Relaxed structures from a DFT study of an adlayer of SiCl on Si-terminated PtSi(011) (axes b < a < c)

They can include metastable forms and reference structures, such as a clean host or a free molecule. Learned potentials proposed many of the starting structures, and made any amorphous part.

A slab (Cl13Pt48Si61), relaxed in rev-vdW-DF2 with the first 48 atoms held:
122
Lattice="13.2958 0 0 -5.9615 11.8844 0 0 0 25" pbc="T T F"
Si 6.135 1.099 6
Si 12.101 1.52 6
Si 1.321 4.07 6
Si 7.286 4.491 6
Si -3.494 7.041 6
Si 2.472 7.462 6
Si 4.988 10.012 6
Si -2.342 10.433 6
Pt 3.877 0.831 6.859
Pt 8.06 2.352 6.859
Pt -0.938 3.802 6.859
Pt 3.245 5.323 6.859
Pt 7.544 6.773 6.859
Pt -1.569 8.294 6.859
Pt 2.729 9.744 6.859
Pt 6.912 11.265 6.859
Pt 10.164 0.376 7.21
Pt 1.167 1.826 7.21
Pt 5.35 3.347 7.21
Pt 9.648 4.797 7.21
Pt 0.535 6.318 7.21
Pt 4.834 7.768 7.21
Pt -4.279 9.289 7.21
Pt 0.019 10.739 7.21
Si 7.906 0.108 8.069
Si 10.422 2.658 8.069
Si 3.091 3.079 8.069
Si 5.607 5.629 8.069
Si -1.723 6.051 8.069
Si 0.793 8.601 8.069
Si 6.758 9.022 8.069
Si -4.021 11.572 8.069
Si 4.608 0.151 9.099
Si 7.124 2.701 9.099
Si -0.206 3.122 9.099
Si 2.31 5.672 9.099
Si 8.275 6.093 9.099
Si -2.505 8.643 9.099
Si 3.461 9.065 9.099
Si 5.977 11.615 9.099
Pt 0.567 0.984 9.958
Pt 4.866 2.433 9.958
Pt 9.049 3.955 9.958
Pt 0.051 5.405 9.958
Pt 4.234 6.926 9.958
Pt 8.533 8.376 9.958
Pt -0.58 9.897 9.958
Pt 3.719 11.347 9.958
Pt 1.541 7.948 10.234
Pt 5.801 9.362 10.222
Pt 6.968 0.463 10.281
Pt 11.145 1.97 10.313
Pt 2.125 3.424 10.303
Pt 6.332 4.924 10.335
Pt -2.647 6.438 10.276
Pt -3.246 10.854 10.34
Si 7.786 10.568 10.986
Si 2.901 1.29 11.14
Si 8.919 1.671 11.196
Si -1.901 4.258 11.157
Si 4.074 4.657 11.169
Si 6.564 7.22 11.188
Si -0.729 7.646 11.18
Si 1.742 10.198 11.227
Si -0.432 1.266 12.212
Si 5.557 1.688 12.21
Si 3.192 7.212 12.191
Si 9.161 7.573 12.221
Si 8.029 4.225 12.274
Si 0.698 4.723 12.28
Si -1.509 10.091 12.313
Si 4.303 10.642 12.252
Pt 0.934 7.024 12.845
Pt 10.004 5.401 12.859
Pt 5.141 8.403 12.882
Pt 6.659 10.814 12.992
Pt 0.421 11.456 12.982
Pt 1.484 2.51 13.095
Pt 10.668 1.054 13.212
Pt 5.785 3.947 13.188
Pt -3.83 9.798 13.236
Pt 3.612 0.421 13.291
Pt 2.986 4.984 13.388
Pt 7.966 1.95 13.467
Pt -1.149 3.592 13.461
Pt 7.3 6.508 13.547
Pt -1.754 7.827 13.459
Pt 2.441 9.415 13.553
Si 1.317 0.055 14.07
Si 4.979 6.247 14.114
Si 3.702 2.808 14.168
Si 9.852 3.297 14.29
Si 7.271 8.859 14.368
Si 2.734 11.684 14.359
Si 0.253 8.652 14.676
Si -1.363 5.711 14.763
Si 6.452 2.57 15.174
Si 0.183 2.75 15.2
Si -3.388 8.418 15.2
Si -0.24 10.954 15.266
Si 3.533 8.448 15.543
Si 5.117 11.847 15.473
Si 2.805 6.139 15.562
Si 4.59 1.165 15.652
Si 8.486 6.54 15.658
Si 0.022 0.562 15.963
Si 10.091 4.869 16.047
Si 0.456 6.696 16.012
Si 5.612 9.544 16.006
Cl 1.282 11.529 16.684
Cl 6.977 3.518 16.926
Cl 0.862 3.779 16.872
Cl -2.798 9.463 16.905
Cl 10.278 1.06 17.114
Cl 3.784 5.242 17.191
Cl 7.418 6.85 17.418
Cl 2.703 8.805 17.47
Cl 3.923 1.351 17.594
Cl 0.716 0.382 17.888
Cl -0.071 6.834 18.024
Cl 10.321 4.415 18.055
Cl 5.921 9.677 18.059

A slab (Cl13Pt48Si61), relaxed in rev-vdW-DF2 with the first 48 atoms held:
122
Lattice="13.2958 0 0 -5.9615 11.8844 0 0 0 25" pbc="T T F"
Si 6.135 1.099 6
Si 12.101 1.52 6
Si 1.321 4.07 6
Si 7.286 4.491 6
Si -3.494 7.041 6
Si 2.472 7.462 6
Si 4.988 10.012 6
Si -2.342 10.433 6
Pt 3.877 0.831 6.859
Pt 8.06 2.352 6.859
Pt -0.938 3.802 6.859
Pt 3.245 5.323 6.859
Pt 7.544 6.773 6.859
Pt -1.569 8.294 6.859
Pt 2.729 9.744 6.859
Pt 6.912 11.265 6.859
Pt 10.164 0.376 7.21
Pt 1.167 1.826 7.21
Pt 5.35 3.347 7.21
Pt 9.648 4.797 7.21
Pt 0.535 6.318 7.21
Pt 4.834 7.768 7.21
Pt -4.279 9.289 7.21
Pt 0.019 10.739 7.21
Si 7.906 0.108 8.069
Si 10.422 2.658 8.069
Si 3.091 3.079 8.069
Si 5.607 5.629 8.069
Si -1.723 6.051 8.069
Si 0.793 8.601 8.069
Si 6.758 9.022 8.069
Si -4.021 11.572 8.069
Si 4.608 0.151 9.099
Si 7.124 2.701 9.099
Si -0.206 3.122 9.099
Si 2.31 5.672 9.099
Si 8.275 6.093 9.099
Si -2.505 8.643 9.099
Si 3.461 9.065 9.099
Si 5.977 11.615 9.099
Pt 0.567 0.984 9.958
Pt 4.866 2.433 9.958
Pt 9.049 3.955 9.958
Pt 0.051 5.405 9.958
Pt 4.234 6.926 9.958
Pt 8.533 8.376 9.958
Pt -0.58 9.897 9.958
Pt 3.719 11.347 9.958
Pt 1.541 7.942 10.225
Pt 5.805 9.356 10.224
Pt 6.952 0.455 10.257
Pt 11.147 1.96 10.32
Pt 2.124 3.418 10.3
Pt 6.33 4.93 10.336
Pt -2.647 6.434 10.276
Pt -3.25 10.849 10.334
Si 7.781 10.572 10.997
Si 8.908 1.676 11.149
Si 2.89 1.282 11.158
Si -1.897 4.247 11.172
Si 4.069 4.657 11.165
Si 6.572 7.222 11.191
Si -0.731 7.644 11.179
Si 1.754 10.192 11.197
Si -0.508 1.274 12.236
Si 5.54 1.712 12.2
Si 3.204 7.214 12.196
Si 9.173 7.561 12.224
Si 8.036 4.265 12.261
Si 0.691 4.695 12.281
Si -1.528 10.074 12.305
Si 4.333 10.631 12.265
Pt 0.936 6.998 12.828
Pt 10.036 5.39 12.869
Pt 5.166 8.402 12.895
Pt 0.403 11.452 12.929
Pt 6.678 10.844 13.015
Pt 1.491 2.491 13.086
Pt 5.771 3.986 13.176
Pt -3.816 9.789 13.229
Pt 3.644 0.428 13.336
Pt 7.912 2.005 13.361
Pt 2.979 4.992 13.384
Pt 10.582 0.945 13.515
Pt -1.139 3.53 13.486
Pt 7.316 6.506 13.547
Pt -1.739 7.815 13.47
Pt 2.451 9.402 13.534
Si 1.365 0.054 14.078
Si 4.99 6.247 14.12
Si 3.709 2.832 14.188
Si 2.543 11.69 14.241
Si 9.844 3.272 14.296
Si 7.266 8.857 14.387
Si 0.298 8.596 14.666
Si -1.36 5.681 14.767
Si 6.427 2.61 15.134
Si 0.236 2.732 15.225
Si -3.381 8.409 15.199
Si -0.232 10.917 15.207
Si 4.644 1.131 15.63
Si 2.837 6.161 15.569
Si 3.529 8.478 15.551
Si 5.365 11.828 15.597
Si 8.505 6.527 15.654
Si 0.214 0.558 16.043
Si 10.089 4.841 16.049
Si 0.471 6.655 16.012
Si 5.63 9.511 16.069
Cl 1.673 11.657 16.354
Cl 6.986 3.502 16.906
Cl 0.897 3.793 16.889
Cl -2.783 9.468 16.894
Cl 10.421 0.958 17.224
Cl 3.82 5.275 17.203
Cl 7.443 6.826 17.42
Cl 2.649 8.856 17.463
Cl 4.013 1.317 17.585
Cl 0.854 0.355 17.98
Cl -0.076 6.826 18.018
Cl 10.316 4.371 18.055
Cl 5.932 9.592 18.128

A slab (Cl13Pt48Si61), relaxed in rev-vdW-DF2 with the first 48 atoms held:
122
Lattice="13.2958 0 0 -5.9615 11.8844 0 0 0 25" pbc="T T F"
Si 6.135 1.099 6
Si 12.101 1.52 6
Si 1.321 4.07 6
Si 7.286 4.491 6
Si -3.494 7.041 6
Si 2.472 7.462 6
Si 4.988 10.012 6
Si -2.342 10.433 6
Pt 3.877 0.831 6.859
Pt 8.06 2.352 6.859
Pt -0.938 3.802 6.859
Pt 3.245 5.323 6.859
Pt 7.544 6.773 6.859
Pt -1.569 8.294 6.859
Pt 2.729 9.744 6.859
Pt 6.912 11.265 6.859
Pt 10.164 0.376 7.21
Pt 1.167 1.826 7.21
Pt 5.35 3.347 7.21
Pt 9.648 4.797 7.21
Pt 0.535 6.318 7.21
Pt 4.834 7.768 7.21
Pt -4.279 9.289 7.21
Pt 0.019 10.739 7.21
Si 7.906 0.108 8.069
Si 10.422 2.658 8.069
Si 3.091 3.079 8.069
Si 5.607 5.629 8.069
Si -1.723 6.051 8.069
Si 0.793 8.601 8.069
Si 6.758 9.022 8.069
Si -4.021 11.572 8.069
Si 4.608 0.151 9.099
Si 7.124 2.701 9.099
Si -0.206 3.122 9.099
Si 2.31 5.672 9.099
Si 8.275 6.093 9.099
Si -2.505 8.643 9.099
Si 3.461 9.065 9.099
Si 5.977 11.615 9.099
Pt 0.567 0.984 9.958
Pt 4.866 2.433 9.958
Pt 9.049 3.955 9.958
Pt 0.051 5.405 9.958
Pt 4.234 6.926 9.958
Pt 8.533 8.376 9.958
Pt -0.58 9.897 9.958
Pt 3.719 11.347 9.958
Pt 1.546 7.937 10.226
Pt 6.967 0.466 10.296
Pt 11.148 1.98 10.309
Pt 2.115 3.434 10.323
Pt 6.331 4.922 10.347
Pt -2.648 6.437 10.27
Pt 5.804 9.347 10.291
Pt -3.261 10.851 10.31
Si 7.778 10.568 11.047
Si 2.891 1.293 11.07
Si 8.911 1.688 11.198
Si -1.896 4.265 11.164
Si 4.089 4.632 11.185
Si 6.533 7.22 11.23
Si -0.707 7.623 11.165
Si 1.73 10.202 11.176
Si -0.428 1.302 12.194
Si 5.582 1.697 12.21
Si 3.254 7.119 12.193
Si 9.16 7.578 12.199
Si 4.286 10.637 12.235
Si 8.02 4.265 12.267
Si 0.7 4.673 12.306
Si -1.446 10.066 12.298
Pt 0.962 6.964 12.824
Pt 10.008 5.418 12.858
Pt 0.447 11.48 13.038
Pt 3.657 0.404 13.13
Pt 10.625 1.036 13.107
Pt 5.1 8.46 13.071
Pt -3.791 9.81 13.146
Pt 6.645 10.918 13.073
Pt 1.496 2.495 13.151
Pt 5.81 3.915 13.233
Pt 3.052 4.909 13.432
Pt -1.743 7.814 13.404
Pt 2.375 9.384 13.437
Pt 8.007 1.985 13.506
Pt -1.192 3.525 13.48
Pt 7.292 6.552 13.531
Si 1.419 0.076 13.988
Si 3.716 2.671 14.227
Si 9.835 3.348 14.322
Si 5.042 6.187 14.302
Si 2.652 11.634 14.313
Si 7.307 8.962 14.377
Si 0.223 8.658 14.637
Si -1.441 5.699 14.741
Si -3.377 8.456 15.137
Si 0.032 2.523 15.221
Si 6.557 2.634 15.226
Si 3.511 8.043 15.15
Si -0.268 10.973 15.311
Si 4.738 11.785 15.379
Si 2.486 5.958 15.527
Si 8.459 6.626 15.65
Si 4.75 1.258 15.894
Si 0.308 6.712 16.015
Si 0.462 0.333 16.066
Si 10.026 4.936 16.062
Si 6.434 10.332 16.263
Cl -2.774 9.502 16.848
Cl 1.299 11.251 16.781
Cl 10.445 1.309 16.931
Cl 0.484 3.67 16.901
Cl 7.059 3.722 16.906
Cl 3.825 8.816 17.052
Cl 3.512 5.149 17.178
Cl 7.363 7.052 17.378
Cl 1.515 0.641 17.807
Cl 4.566 1.569 17.931
Cl 10.28 4.545 18.084
Cl -0.039 6.959 18.053
Cl 6.436 10.12 18.344

A slab (Cl14Pt48Si62), relaxed in rev-vdW-DF2 with the first 48 atoms held:
124
Lattice="13.2958 0 0 -5.9615 11.8844 0 0 0 25" pbc="T T F"
Si 6.135 1.099 6
Si 12.101 1.52 6
Si 1.321 4.07 6
Si 7.286 4.491 6
Si -3.494 7.041 6
Si 2.472 7.462 6
Si 4.988 10.012 6
Si -2.342 10.433 6
Pt 3.877 0.831 6.859
Pt 8.06 2.352 6.859
Pt -0.938 3.802 6.859
Pt 3.245 5.323 6.859
Pt 7.544 6.773 6.859
Pt -1.569 8.294 6.859
Pt 2.729 9.744 6.859
Pt 6.912 11.265 6.859
Pt 10.164 0.376 7.21
Pt 1.167 1.826 7.21
Pt 5.35 3.347 7.21
Pt 9.648 4.797 7.21
Pt 0.535 6.318 7.21
Pt 4.834 7.768 7.21
Pt -4.279 9.289 7.21
Pt 0.019 10.739 7.21
Si 7.906 0.108 8.069
Si 10.422 2.658 8.069
Si 3.091 3.079 8.069
Si 5.607 5.629 8.069
Si -1.723 6.051 8.069
Si 0.793 8.601 8.069
Si 6.758 9.022 8.069
Si -4.021 11.572 8.069
Si 4.608 0.151 9.099
Si 7.124 2.701 9.099
Si -0.206 3.122 9.099
Si 2.31 5.672 9.099
Si 8.275 6.093 9.099
Si -2.505 8.643 9.099
Si 3.461 9.065 9.099
Si 5.977 11.615 9.099
Pt 0.567 0.984 9.958
Pt 4.866 2.433 9.958
Pt 9.049 3.955 9.958
Pt 0.051 5.405 9.958
Pt 4.234 6.926 9.958
Pt 8.533 8.376 9.958
Pt -0.58 9.897 9.958
Pt 3.719 11.347 9.958
Pt 6.984 0.479 10.266
Pt 11.156 1.98 10.275
Pt 2.153 3.424 10.313
Pt 6.359 4.959 10.29
Pt -2.676 6.391 10.271
Pt 1.503 7.899 10.348
Pt 5.847 9.388 10.288
Pt -3.256 10.918 10.287
Si -0.76 7.635 11.148
Si 8.906 1.705 11.16
Si -1.925 4.26 11.211
Si 4.114 4.617 11.197
Si 6.572 7.217 11.206
Si 1.782 10.188 11.159
Si 7.778 10.609 11.193
Si 2.936 1.292 11.283
Si 5.506 1.6 12.161
Si 0.717 4.61 12.204
Si 3.189 7.14 12.167
Si 9.102 7.601 12.241
Si -1.605 10.217 12.239
Si 4.42 10.608 12.182
Si -0.41 1.241 12.261
Si 8.07 4.216 12.291
Pt 0.408 11.315 12.847
Pt 5.832 3.874 12.937
Pt 5.136 8.413 12.892
Pt 10.642 1.07 12.995
Pt 1.543 2.399 13.04
Pt 9.976 5.455 12.997
Pt -3.885 10.033 12.991
Pt 0.91 6.926 13.137
Pt -1.917 8.014 13.305
Pt 7.924 1.896 13.399
Pt 3.082 4.872 13.439
Pt -1.143 3.538 13.492
Pt 2.504 9.368 13.46
Pt 7.132 6.452 13.612
Pt 6.715 10.763 13.55
Pt 3.777 0.537 13.68
Si 0.148 9.192 14.13
Si 1.322 0.186 14.237
Si 4.834 6.277 14.235
Si 9.825 3.249 14.275
Si -1.126 5.902 14.334
Si 7.776 8.693 14.314
Si 2.857 11.59 14.341
Si 5.541 2.165 14.712
Si 3.328 2.91 14.803
Si 1.419 5.587 15.105
Si 3.798 8.226 15.124
Si 5.105 11.635 15.068
Si -3.384 8.133 15.314
Si 0.106 3.639 15.572
Si 7.119 0.626 15.713
Si 7.339 5.672 15.892
Si -0.088 10.496 16.071
Si -2.045 11.773 16.103
Si 9.308 4.456 16.304
Si -2.414 6.206 16.321
Si 1.679 0.313 16.568
Si 1.912 2.603 16.631
Cl 11.406 0.886 16.75
Cl 5.744 4.551 16.76
Cl 1.952 6.736 16.788
Cl 4.578 9.208 16.799
Cl -3.063 9.355 17.013
Cl 7.403 7.223 17.323
Cl -0.978 3.863 17.373
Cl 8.016 1.232 17.468
Cl 4.665 1.193 17.672
Cl 0.489 9.734 17.908
Cl -1.779 6.745 18.228
Cl -5.276 11.363 18.177
Cl 9.162 3.993 18.334
Cl 2.318 3.546 18.427

A slab (Cl14Pt48Si62), relaxed in rev-vdW-DF2 with the first 48 atoms held:
124
Lattice="13.2958 0 0 -5.9615 11.8844 0 0 0 25" pbc="T T F"
Si 6.135 1.099 6
Si 12.101 1.52 6
Si 1.321 4.07 6
Si 7.286 4.491 6
Si -3.494 7.041 6
Si 2.472 7.462 6
Si 4.988 10.012 6
Si -2.342 10.433 6
Pt 3.877 0.831 6.859
Pt 8.06 2.352 6.859
Pt -0.938 3.802 6.859
Pt 3.245 5.323 6.859
Pt 7.544 6.773 6.859
Pt -1.569 8.294 6.859
Pt 2.729 9.744 6.859
Pt 6.912 11.265 6.859
Pt 10.164 0.376 7.21
Pt 1.167 1.826 7.21
Pt 5.35 3.347 7.21
Pt 9.648 4.797 7.21
Pt 0.535 6.318 7.21
Pt 4.834 7.768 7.21
Pt -4.279 9.289 7.21
Pt 0.019 10.739 7.21
Si 7.906 0.108 8.069
Si 10.422 2.658 8.069
Si 3.091 3.079 8.069
Si 5.607 5.629 8.069
Si -1.723 6.051 8.069
Si 0.793 8.601 8.069
Si 6.758 9.022 8.069
Si -4.021 11.572 8.069
Si 4.608 0.151 9.099
Si 7.124 2.701 9.099
Si -0.206 3.122 9.099
Si 2.31 5.672 9.099
Si 8.275 6.093 9.099
Si -2.505 8.643 9.099
Si 3.461 9.065 9.099
Si 5.977 11.615 9.099
Pt 0.567 0.984 9.958
Pt 4.866 2.433 9.958
Pt 9.049 3.955 9.958
Pt 0.051 5.405 9.958
Pt 4.234 6.926 9.958
Pt 8.533 8.376 9.958
Pt -0.58 9.897 9.958
Pt 3.719 11.347 9.958
Pt 6.381 4.951 10.212
Pt -3.257 10.906 10.212
Pt 6.941 0.44 10.341
Pt 11.131 1.936 10.348
Pt 2.136 3.404 10.29
Pt -2.691 6.382 10.344
Pt 1.512 7.896 10.319
Pt 5.798 9.345 10.361
Si -1.945 4.244 11.119
Si 4.096 4.658 11.084
Si 6.538 7.218 11.15
Si 1.737 10.198 11.137
Si 7.779 10.585 11.08
Si 2.917 1.281 11.166
Si 8.909 1.631 11.248
Si -0.749 7.637 11.175
Si -0.375 1.192 12.213
Si 8.123 4.133 12.228
Si 0.723 4.622 12.195
Si 9.178 7.6 12.195
Si 4.416 10.502 12.219
Si 5.665 1.614 12.289
Si 3.255 7.183 12.254
Si -1.489 10.19 12.255
Pt 5.784 3.946 12.76
Pt -3.815 9.957 12.808
Pt 1.563 2.443 13.077
Pt 0.93 6.918 13.096
Pt -1.119 3.405 13.185
Pt 10.714 0.804 13.301
Pt 3.018 4.929 13.306
Pt 9.899 5.468 13.304
Pt 7.228 6.425 13.341
Pt 5.128 8.331 13.273
Pt 2.456 9.396 13.262
Pt 3.668 0.547 13.363
Pt -1.887 8.009 13.415
Pt 6.896 10.77 13.388
Pt 0.344 11.392 13.368
Pt 8.027 1.979 13.562
Si 3.926 2.879 14.193
Si -1.164 5.829 14.17
Si 5.104 5.795 14.348
Si 7.772 8.645 14.271
Si 0.225 8.917 14.312
Si 1.362 0.13 14.416
Si 10.103 3.116 14.448
Si 2.629 11.669 14.379
Si 1.654 5.655 15.116
Si 8.284 5.238 15.193
Si 5.44 11.163 15.187
Si 0.379 2.111 15.329
Si -3.318 8.736 15.282
Si 4.263 9.145 15.452
Si -0.978 11.534 15.546
Si 7.396 3.112 15.59
Si 5.201 3.953 15.917
Si -3.246 10.961 16.017
Si -0.391 4.995 16.196
Si 11.687 2.983 16.316
Si 2.582 10.46 16.419
Si 0.331 9.82 16.471
Cl 2.526 6.85 16.598
Cl 1.822 2.589 16.826
Cl 5.498 8.191 16.885
Cl 5.264 1.15 16.998
Cl -2.597 7.817 17.019
Cl 6.272 11.635 17.034
Cl 8.2 6.046 17.098
Cl 8.224 2.479 17.398
Cl 4.696 4.298 17.898
Cl -0.27 5.813 18.09
Cl -3.593 11.154 18.056
Cl 3.111 11.152 18.298
Cl 11.422 2.682 18.358
Cl -0.021 9.255 18.422

A slab (Cl14Pt48Si62), relaxed in rev-vdW-DF2 with the first 48 atoms held:
124
Lattice="13.2958 0 0 -5.9615 11.8844 0 0 0 25" pbc="T T F"
Si 6.135 1.099 6
Si 12.101 1.52 6
Si 1.321 4.07 6
Si 7.286 4.491 6
Si -3.494 7.041 6
Si 2.472 7.462 6
Si 4.988 10.012 6
Si -2.342 10.433 6
Pt 3.877 0.831 6.859
Pt 8.06 2.352 6.859
Pt -0.938 3.802 6.859
Pt 3.245 5.323 6.859
Pt 7.544 6.773 6.859
Pt -1.569 8.294 6.859
Pt 2.729 9.744 6.859
Pt 6.912 11.265 6.859
Pt 10.164 0.376 7.21
Pt 1.167 1.826 7.21
Pt 5.35 3.347 7.21
Pt 9.648 4.797 7.21
Pt 0.535 6.318 7.21
Pt 4.834 7.768 7.21
Pt -4.279 9.289 7.21
Pt 0.019 10.739 7.21
Si 7.906 0.108 8.069
Si 10.422 2.658 8.069
Si 3.091 3.079 8.069
Si 5.607 5.629 8.069
Si -1.723 6.051 8.069
Si 0.793 8.601 8.069
Si 6.758 9.022 8.069
Si -4.021 11.572 8.069
Si 4.608 0.151 9.099
Si 7.124 2.701 9.099
Si -0.206 3.122 9.099
Si 2.31 5.672 9.099
Si 8.275 6.093 9.099
Si -2.505 8.643 9.099
Si 3.461 9.065 9.099
Si 5.977 11.615 9.099
Pt 0.567 0.984 9.958
Pt 4.866 2.433 9.958
Pt 9.049 3.955 9.958
Pt 0.051 5.405 9.958
Pt 4.234 6.926 9.958
Pt 8.533 8.376 9.958
Pt -0.58 9.897 9.958
Pt 3.719 11.347 9.958
Pt 6.976 0.487 10.27
Pt 11.146 1.993 10.277
Pt 2.165 3.42 10.326
Pt 6.358 4.937 10.267
Pt -2.664 6.403 10.283
Pt 1.508 7.905 10.346
Pt 5.825 9.38 10.263
Pt -3.269 10.892 10.315
Si 6.558 7.22 11.142
Si 2.932 1.276 11.246
Si 8.885 1.713 11.185
Si -1.905 4.267 11.202
Si 4.139 4.602 11.189
Si -0.751 7.645 11.179
Si 1.767 10.201 11.167
Si 7.764 10.605 11.168
Si -0.428 1.317 12.225
Si 5.489 1.628 12.234
Si 0.778 4.648 12.179
Si 3.265 7.115 12.197
Si 9.149 7.6 12.203
Si 4.383 10.651 12.178
Si 8.112 4.236 12.281
Si -1.587 10.196 12.285
Pt 5.193 8.483 12.925
Pt 0.41 11.35 12.871
Pt 10.603 1.146 12.999
Pt 5.895 3.893 12.965
Pt 10.027 5.45 12.99
Pt 1.525 2.454 13.068
Pt 0.983 6.93 13.117
Pt -3.884 9.936 13.063
Pt 7.215 6.479 13.439
Pt -1.858 7.952 13.412
Pt 6.65 10.927 13.409
Pt 7.916 1.954 13.487
Pt -1.122 3.583 13.489
Pt 3.224 4.819 13.452
Pt 2.538 9.372 13.45
Pt 3.646 0.497 13.559
Si 0.199 9.192 14.146
Si 1.29 0.173 14.238
Si 9.851 3.299 14.302
Si 4.965 6.239 14.263
Si 7.446 8.837 14.258
Si -0.987 5.905 14.356
Si 2.857 11.599 14.355
Si 3.631 2.718 14.699
Si 5.957 2.669 15.128
Si 1.579 5.572 15.055
Si 3.902 8.24 15.096
Si -3.548 8.311 15.147
Si 5.11 11.719 15.058
Si 0.512 3.478 15.281
Si 8.304 6.463 15.584
Si 7.17 0.643 15.768
Si -2.008 11.738 15.995
Si -0.039 10.497 16.063
Si 9.519 4.594 16.315
Si 1.741 0.241 16.555
Si 2.202 2.511 16.574
Si -1.66 5.561 16.595
Cl 11.512 0.989 16.713
Cl 6.268 4.035 16.681
Cl 2.034 6.666 16.788
Cl 4.612 9.258 16.786
Cl -3.129 9.144 17.01
Cl 7.232 7.153 17.263
Cl 8.164 1.11 17.535
Cl -0.636 3.899 17.469
Cl 4.689 1.046 17.68
Cl 0.514 9.753 17.918
Cl -1.389 6.841 18.178
Cl -5.204 11.384 18.212
Cl 9.203 4.096 18.314
Cl 2.526 3.509 18.36

A slab (Cl16Pt48Si64), relaxed in rev-vdW-DF2 with the first 48 atoms held:
128
Lattice="13.2958 0 0 -5.9615 11.8844 0 0 0 25" pbc="T T F"
Si 6.135 1.099 6
Si 12.101 1.52 6
Si 1.321 4.07 6
Si 7.286 4.491 6
Si -3.494 7.041 6
Si 2.472 7.462 6
Si 4.988 10.012 6
Si -2.342 10.433 6
Pt 3.877 0.831 6.859
Pt 8.06 2.352 6.859
Pt -0.938 3.802 6.859
Pt 3.245 5.323 6.859
Pt 7.544 6.773 6.859
Pt -1.569 8.294 6.859
Pt 2.729 9.744 6.859
Pt 6.912 11.265 6.859
Pt 10.164 0.376 7.21
Pt 1.167 1.826 7.21
Pt 5.35 3.347 7.21
Pt 9.648 4.797 7.21
Pt 0.535 6.318 7.21
Pt 4.834 7.768 7.21
Pt -4.279 9.289 7.21
Pt 0.019 10.739 7.21
Si 7.906 0.108 8.069
Si 10.422 2.658 8.069
Si 3.091 3.079 8.069
Si 5.607 5.629 8.069
Si -1.723 6.051 8.069
Si 0.793 8.601 8.069
Si 6.758 9.022 8.069
Si -4.021 11.572 8.069
Si 4.608 0.151 9.099
Si 7.124 2.701 9.099
Si -0.206 3.122 9.099
Si 2.31 5.672 9.099
Si 8.275 6.093 9.099
Si -2.505 8.643 9.099
Si 3.461 9.065 9.099
Si 5.977 11.615 9.099
Pt 0.567 0.984 9.958
Pt 4.866 2.433 9.958
Pt 9.049 3.955 9.958
Pt 0.051 5.405 9.958
Pt 4.234 6.926 9.958
Pt 8.533 8.376 9.958
Pt -0.58 9.897 9.958
Pt 3.719 11.347 9.958
Pt 6.987 0.481 10.326
Pt 11.198 2.022 10.331
Pt 2.157 3.418 10.308
Pt 6.361 4.945 10.299
Pt -2.674 6.411 10.287
Pt 1.544 7.938 10.295
Pt 5.808 9.352 10.274
Pt -3.276 10.877 10.323
Si 4.082 4.675 11.14
Si 7.747 10.614 11.088
Si 2.937 1.254 11.226
Si 8.932 1.699 11.216
Si 6.578 7.202 11.229
Si -0.749 7.641 11.176
Si 1.799 10.195 11.212
Si -1.89 4.274 11.269
Si -0.436 1.316 12.219
Si 5.462 1.582 12.191
Si 7.985 4.075 12.221
Si 0.607 4.551 12.226
Si 3.191 7.173 12.239
Si 9.071 7.575 12.2
Si -1.693 10.052 12.236
Si 4.385 10.558 12.247
Pt 5.691 3.875 12.903
Pt 9.897 5.333 12.889
Pt 0.856 6.916 12.92
Pt 0.289 11.233 12.891
Pt 10.565 1.056 12.996
Pt 1.633 2.38 13.023
Pt 5.228 8.312 12.969
Pt -3.982 9.86 12.991
Pt 6.65 10.968 13.247
Pt 2.959 4.938 13.36
Pt 7.755 1.728 13.532
Pt -1.957 7.73 13.529
Pt 2.589 9.393 13.558
Pt 3.704 0.419 13.748
Pt 7.336 6.388 13.79
Pt -0.767 3.29 14.12
Si 10.173 3.265 14.1
Si 0.312 9.092 14.085
Si 4.926 6.175 14.219
Si 1.31 0.281 14.255
Si 3.867 2.872 14.279
Si 7.344 8.827 14.286
Si -0.861 5.761 14.391
Si 2.973 11.665 14.374
Si 5.973 0.979 15.022
Si 9.52 6.94 15.037
Si 1.383 4.072 15.152
Si 8.335 3.125 15.458
Si -1.424 9.035 15.55
Si 6.121 10.574 15.622
Si 6.785 4.846 15.669
Si -2.848 10.841 15.662
Si 2.031 8.086 15.777
Si 11.816 1.963 16.048
Si 5.271 3.023 16.112
Si 0.664 6.126 16.139
Si -4.43 9.05 16.069
Si 4.077 7.037 16.213
Si 10.286 0.083 16.266
Si 0.244 0.339 16.393
Cl 0.625 11.539 16.529
Cl 10.183 5.624 16.557
Cl 1.887 2.842 16.799
Cl 5.304 8.456 17.195
Cl 8.413 2.361 17.38
Cl -1.342 8.323 17.476
Cl -2.455 11.692 17.516
Cl 7.079 5.672 17.565
Cl 3.693 5.684 17.723
Cl 1.948 9.004 17.662
Cl 11.688 2.99 17.849
Cl 5.005 2.688 18.136
Cl 0.338 5.699 18.143
Cl 8.485 8.792 18.091
Cl 4.023 11.56 18.281
Cl 0.505 0.316 18.449
